Relaxed structures: PtAl with In on 1 of 12 Al sites

The cell and atoms relaxed within their starting symmetry. The learned potential PET-MAD chose the sites of any additives.

The crystal (Al11InPt12), relaxed in r2SCAN:
{"group": "P3", "cell": {"a": 6.931, "c": 8.548}, "sites": [["Al", "1a", 0, 0, 0.176], ["Al", "1b", "1/3", "2/3", 0.8474], ["Al", "3d", 0.1042, 0.397, 0.3834], ["Al", "3d", 0.271, 0.0443, 0.7221], ["Al", "3d", 0.4365, 0.0617, 0.052], ["In", "1c", "2/3", "1/3", 0.5104], ["Pt", "1a", 0, 0, 0.4884], ["Pt", "1b", "1/3", "2/3", 0.1545], ["Pt", "1c", "2/3", "1/3", 0.8301], ["Pt", "3d", 0.0414, 0.7709, 0.9484], ["Pt", "3d", 0.0778, 0.6417, 0.6184], ["Pt", "3d", 0.3877, 0.2919, 0.2734]]}
